Relaxed surfaces of BaSi4O9 (P-6c2)

Miller indices refer to the conventional cell with roughly a = 6.6 Å, c = 9.5 Å. A slab's termination, or an adsorbate's site, needn't be the most stable one. Unless it was free, the lattice is the bulk crystal's, which may come from another functional.

A (11-22) slab (6 Ba, 54 O and 24 Si atoms), relaxed in r2SCAN with the first 38 atoms held:
84
Lattice="11.2767 0 0 0 11.4154 0 0 0 25.6455" pbc="T T F"
O 3.782 4.001 11.046
O 9.008 2.27 11.189
Si 0.185 8.001 11.155
O 5.017 0.533 11.339
O 2.478 0.556 11.307
O 10.655 9.302 11.632
O 8.116 9.279 11.665
Si 5.823 1.833 11.817
O 3.37 7.565 11.783
O 9.42 5.834 11.925
O 9.42 11.357 12.191
O 0.821 7.138 12.398
Si 8.714 1.341 12.526
O 7.086 1.224 12.695
Si 2.377 1.159 12.789
O 2.478 2.758 12.836
Ba 0 3.989 12.823
Si 3.759 3.989 12.823
O 2.478 5.22 12.809
O 5.017 5.243 12.777
Ba 5.638 9.697 12.823
Si 9.397 9.697 12.823
O 5.017 2.735 12.869
Si 2.377 6.819 12.857
O 7.086 6.754 12.951
Si 8.714 6.637 13.12
O 0.821 0.84 13.248
O 9.42 8.036 13.454
O 9.42 2.144 13.72
Si 5.823 6.145 13.828
O 3.37 0.413 13.863
O 8.116 10.114 13.981
O 10.655 10.092 14.013
O 2.478 7.423 14.339
O 5.017 7.445 14.306
O 9.008 5.708 14.457
Si 0.185 11.392 14.491
O 3.782 3.977 14.599
O 11.048 2.707 8.336
O 8.097 2.032 8.727
O 2.12 4.111 8.849
Ba 9.974 0.459 9.014
O 8.89 9.532 9.074
Si 0.488 3.725 9.255
O 4.042 7.611 9.309
O 3.527 1.727 9.499
O 8.258 4.54 9.933
O 10.802 4.953 9.882
Si 7.995 2.906 10.005
O 8.066 7 10.016
Si 2.749 3.166 10.052
Ba 5.577 5.765 10.062
O 10.28 7.377 10.193
O 1.483 8.451 10.226
O 3.68 10.077 10.18
Si 9.349 5.797 10.263
Si 3.12 8.413 10.275
Si 8.752 8.536 10.25
Si 3.704 0.306 10.359
O 1.183 2.944 10.627
O 6.458 2.79 10.668
O 1.183 5.034 15.019
O 6.458 5.188 14.977
Si 3.704 7.672 15.286
Si 9.349 2.181 15.382
O 1.483 10.942 15.42
Si 8.752 10.857 15.395
Si 3.12 10.98 15.37
O 10.28 0.601 15.452
O 3.68 9.316 15.465
O 8.066 0.978 15.63
Ba 5.577 2.213 15.583
Si 2.749 4.812 15.593
Si 7.995 5.072 15.64
O 8.258 3.438 15.713
O 10.802 3.025 15.763
O 3.527 6.251 16.146
O 4.042 0.367 16.336
Si 0.488 4.253 16.39
Ba 9.974 7.519 16.632
O 8.89 9.861 16.572
O 2.12 3.867 16.797
O 8.097 5.946 16.919
O 11.048 5.271 17.31

A (11-22) slab (6 Ba, 54 O and 24 Si atoms), relaxed in r2SCAN with the first 58 atoms held:
84
Lattice="11.2767 0 0 0 11.4154 0 0 0 25.6455" pbc="T T F"
O 11.048 2.707 7.086
O 8.097 2.032 7.477
O 2.12 4.111 7.599
Ba 9.974 0.459 7.764
O 8.89 9.532 7.824
Si 0.488 3.725 8.005
O 4.042 7.611 8.059
O 3.527 1.727 8.249
O 10.802 4.953 8.632
O 8.258 4.54 8.683
Si 7.995 2.906 8.755
Si 2.749 3.166 8.802
Ba 5.577 5.765 8.812
O 8.066 7 8.766
O 10.28 7.377 8.943
O 3.68 10.077 8.93
Si 9.349 5.797 9.013
Si 3.12 8.413 9.025
O 1.483 8.451 8.976
Si 8.752 8.536 9
Si 3.704 0.306 9.109
O 6.458 2.79 9.418
O 1.183 2.944 9.377
O 3.782 4.001 9.796
O 9.008 2.27 9.939
Si 0.185 8.001 9.905
O 5.017 0.533 10.089
O 2.478 0.556 10.057
O 8.116 9.279 10.415
O 10.655 9.302 10.382
O 3.37 7.565 10.533
Si 5.823 1.833 10.567
O 9.42 5.834 10.675
O 9.42 11.357 10.941
O 0.821 7.138 11.148
Si 8.714 1.341 11.276
O 7.086 1.224 11.445
Si 2.377 1.159 11.539
O 5.017 5.243 11.527
O 5.017 2.735 11.619
O 2.478 2.758 11.586
Ba 0 3.989 11.573
Si 3.759 3.989 11.573
O 2.478 5.22 11.559
Si 2.377 6.819 11.607
Ba 5.638 9.697 11.573
Si 9.397 9.697 11.573
O 7.086 6.754 11.701
Si 8.714 6.637 11.87
O 0.821 0.84 11.998
O 9.42 8.036 12.204
O 9.42 2.144 12.47
O 3.37 0.413 12.613
Si 5.823 6.145 12.578
O 8.116 10.114 12.731
O 10.655 10.092 12.763
O 2.478 7.423 13.089
O 5.017 7.445 13.056
O 8.989 5.603 13.127
Si 0.262 11.323 13.233
O 3.707 4.129 13.432
O 6.447 5.163 13.715
O 1.116 5.119 13.827
Si 3.704 7.697 14.038
Si 9.371 2.165 14.133
Si 8.804 10.855 14.137
Si 3.168 10.985 14.117
O 10.332 0.579 14.171
O 3.726 9.339 14.189
O 1.534 10.882 14.167
Ba 5.577 2.282 14.345
O 8.108 0.967 14.395
Si 2.68 4.919 14.421
Si 7.996 5.051 14.361
O 10.806 3.023 14.522
O 8.262 3.422 14.479
O 3.474 6.351 14.981
O 4.069 0.395 15.08
Si 0.432 4.279 15.177
O 8.94 9.854 15.31
Ba 9.993 7.519 15.364
O 2.062 3.951 15.61
O 8.09 5.985 15.597
O 10.944 5.25 16.108

A (11-22) slab with H2O added as an adsorbate (6 Ba, 2 H, 55 O and 24 Si atoms), relaxed in r2SCAN with the first 58 atoms held:
87
Lattice="11.2767 0 0 0 11.4154 0 0 0 25.6455" pbc="T T F"
O 11.048 2.707 7.086
O 8.097 2.032 7.477
O 2.12 4.111 7.599
Ba 9.974 0.459 7.764
O 8.89 9.532 7.824
Si 0.488 3.725 8.005
O 4.042 7.611 8.059
O 3.527 1.727 8.249
O 10.802 4.953 8.632
O 8.258 4.54 8.683
Si 7.995 2.906 8.755
Si 2.749 3.166 8.802
Ba 5.577 5.765 8.812
O 8.066 7 8.766
O 10.28 7.377 8.943
O 3.68 10.077 8.93
Si 9.349 5.797 9.013
Si 3.12 8.413 9.025
O 1.483 8.451 8.976
Si 8.752 8.536 9
Si 3.704 0.306 9.109
O 6.458 2.79 9.418
O 1.183 2.944 9.377
O 3.782 4.001 9.796
O 9.008 2.27 9.939
Si 0.185 8.001 9.905
O 5.017 0.533 10.089
O 2.478 0.556 10.057
O 8.116 9.279 10.415
O 10.655 9.302 10.382
O 3.37 7.565 10.533
Si 5.823 1.833 10.567
O 9.42 5.834 10.675
O 9.42 11.357 10.941
O 0.821 7.138 11.148
Si 8.714 1.341 11.276
O 7.086 1.224 11.445
Si 2.377 1.159 11.539
O 5.017 5.243 11.527
O 5.017 2.735 11.619
O 2.478 2.758 11.586
Ba 0 3.989 11.573
Si 3.759 3.989 11.573
O 2.478 5.22 11.559
Si 2.377 6.819 11.607
Ba 5.638 9.697 11.573
Si 9.397 9.697 11.573
O 7.086 6.754 11.701
Si 8.714 6.637 11.87
O 0.821 0.84 11.998
O 9.42 8.036 12.204
O 9.42 2.144 12.47
O 3.37 0.413 12.613
Si 5.823 6.145 12.578
O 8.116 10.114 12.731
O 10.655 10.092 12.763
O 2.478 7.423 13.089
O 5.017 7.445 13.056
O 8.98 5.615 13.142
Si 0.248 11.334 13.235
O 3.676 4.061 13.413
O 6.425 5.152 13.717
O 1.055 5.057 13.781
O 3.654 9.387 14.006
Si 9.33 2.169 14.134
Si 3.734 7.688 14.105
Si 8.778 10.867 14.138
Si 3.149 10.982 14.087
O 10.282 0.556 14.164
O 1.508 10.948 14.196
Ba 5.531 2.261 14.312
O 8.069 0.98 14.396
Si 2.622 4.857 14.371
Si 7.969 5.074 14.37
O 10.762 2.982 14.547
O 8.241 3.447 14.5
O 3.389 6.237 14.92
O 4.081 0.339 15.081
Si 0.376 4.26 15.153
Ba 10.031 7.548 15.184
O 8.858 9.849 15.309
O 1.988 3.907 15.578
O 8.001 6.085 15.56
O 4.89 8.007 15.617
H 5.304 8.881 15.634
H 5.557 7.326 15.815
O 10.868 5.267 16.034

A (11-22) slab with H2O added as an adsorbate (6 Ba, 2 H, 55 O and 24 Si atoms), relaxed in r2SCAN with the first 58 atoms held:
87
Lattice="11.2767 0 0 0 11.4154 0 0 0 25.6455" pbc="T T F"
O 11.048 2.707 7.086
O 8.097 2.032 7.477
O 2.12 4.111 7.599
Ba 9.974 0.459 7.764
O 8.89 9.532 7.824
Si 0.488 3.725 8.005
O 4.042 7.611 8.059
O 3.527 1.727 8.249
O 10.802 4.953 8.632
O 8.258 4.54 8.683
Si 7.995 2.906 8.755
Si 2.749 3.166 8.802
Ba 5.577 5.765 8.812
O 8.066 7 8.766
O 10.28 7.377 8.943
O 3.68 10.077 8.93
Si 9.349 5.797 9.013
Si 3.12 8.413 9.025
O 1.483 8.451 8.976
Si 8.752 8.536 9
Si 3.704 0.306 9.109
O 6.458 2.79 9.418
O 1.183 2.944 9.377
O 3.782 4.001 9.796
O 9.008 2.27 9.939
Si 0.185 8.001 9.905
O 5.017 0.533 10.089
O 2.478 0.556 10.057
O 8.116 9.279 10.415
O 10.655 9.302 10.382
O 3.37 7.565 10.533
Si 5.823 1.833 10.567
O 9.42 5.834 10.675
O 9.42 11.357 10.941
O 0.821 7.138 11.148
Si 8.714 1.341 11.276
O 7.086 1.224 11.445
Si 2.377 1.159 11.539
O 5.017 5.243 11.527
O 5.017 2.735 11.619
O 2.478 2.758 11.586
Ba 0 3.989 11.573
Si 3.759 3.989 11.573
O 2.478 5.22 11.559
Si 2.377 6.819 11.607
Ba 5.638 9.697 11.573
Si 9.397 9.697 11.573
O 7.086 6.754 11.701
Si 8.714 6.637 11.87
O 0.821 0.84 11.998
O 9.42 8.036 12.204
O 9.42 2.144 12.47
O 3.37 0.413 12.613
Si 5.823 6.145 12.578
O 8.116 10.114 12.731
O 10.655 10.092 12.763
O 2.478 7.423 13.089
O 5.017 7.445 13.056
O 8.992 5.646 13.169
Si 0.265 11.321 13.23
O 3.701 4.145 13.438
O 6.458 5.16 13.695
O 1.112 5.126 13.829
Si 3.703 7.707 14.036
Si 9.379 2.15 14.131
Si 8.804 10.852 14.136
Si 3.166 10.993 14.117
O 10.339 0.575 14.173
O 3.732 9.345 14.184
O 1.532 10.872 14.162
Si 7.987 5.02 14.35
O 8.118 0.96 14.408
Si 2.678 4.933 14.425
Ba 5.56 2.344 14.516
O 10.814 3.019 14.525
O 8.277 3.41 14.453
O 3.469 6.369 14.993
O 4.036 0.397 15.109
Si 0.426 4.286 15.174
Ba 9.948 7.5 15.32
O 8.942 9.837 15.303
O 2.055 3.979 15.626
O 8.013 5.875 15.659
O 10.917 5.259 16.089
H 6.71 4.857 16.448
O 6.01 4.166 16.563
H 5.353 4.556 17.146

A (11-22) slab with H2O added as an adsorbate (6 Ba, 2 H, 55 O and 24 Si atoms), relaxed in r2SCAN with the first 58 atoms held:
87
Lattice="11.2767 0 0 0 11.4154 0 0 0 25.6455" pbc="T T F"
O 11.048 2.707 7.086
O 8.097 2.032 7.477
O 2.12 4.111 7.599
Ba 9.974 0.459 7.764
O 8.89 9.532 7.824
Si 0.488 3.725 8.005
O 4.042 7.611 8.059
O 3.527 1.727 8.249
O 10.802 4.953 8.632
O 8.258 4.54 8.683
Si 7.995 2.906 8.755
Si 2.749 3.166 8.802
Ba 5.577 5.765 8.812
O 8.066 7 8.766
O 10.28 7.377 8.943
O 3.68 10.077 8.93
Si 9.349 5.797 9.013
Si 3.12 8.413 9.025
O 1.483 8.451 8.976
Si 8.752 8.536 9
Si 3.704 0.306 9.109
O 6.458 2.79 9.418
O 1.183 2.944 9.377
O 3.782 4.001 9.796
O 9.008 2.27 9.939
Si 0.185 8.001 9.905
O 5.017 0.533 10.089
O 2.478 0.556 10.057
O 8.116 9.279 10.415
O 10.655 9.302 10.382
O 3.37 7.565 10.533
Si 5.823 1.833 10.567
O 9.42 5.834 10.675
O 9.42 11.357 10.941
O 0.821 7.138 11.148
Si 8.714 1.341 11.276
O 7.086 1.224 11.445
Si 2.377 1.159 11.539
O 5.017 5.243 11.527
O 5.017 2.735 11.619
O 2.478 2.758 11.586
Ba 0 3.989 11.573
Si 3.759 3.989 11.573
O 2.478 5.22 11.559
Si 2.377 6.819 11.607
Ba 5.638 9.697 11.573
Si 9.397 9.697 11.573
O 7.086 6.754 11.701
Si 8.714 6.637 11.87
O 0.821 0.84 11.998
O 9.42 8.036 12.204
O 9.42 2.144 12.47
O 3.37 0.413 12.613
Si 5.823 6.145 12.578
O 8.116 10.114 12.731
O 10.655 10.092 12.763
O 2.478 7.423 13.089
O 5.017 7.445 13.056
O 8.994 5.604 13.125
Si 0.258 11.324 13.23
O 3.699 4.137 13.436
O 6.451 5.163 13.713
O 1.116 5.121 13.834
Si 3.706 7.699 14.035
Si 9.374 2.169 14.133
Si 8.802 10.861 14.137
Si 3.157 10.975 14.108
O 10.337 0.583 14.172
O 3.729 9.34 14.173
O 1.525 10.869 14.16
O 8.115 0.974 14.397
Ba 5.623 2.33 14.389
Si 2.682 4.933 14.421
Si 8.001 5.061 14.362
O 10.816 3.025 14.521
O 8.279 3.433 14.484
O 3.471 6.36 14.986
O 4.025 0.368 15.112
Si 0.414 4.297 15.175
O 8.934 9.864 15.314
Ba 9.984 7.54 15.37
O 2.05 3.984 15.632
O 8.087 6.007 15.588
O 10.925 5.261 16.108
H 3.895 1.64 16.453
H 3.38 3.076 16.624
O 4.192 2.545 16.67
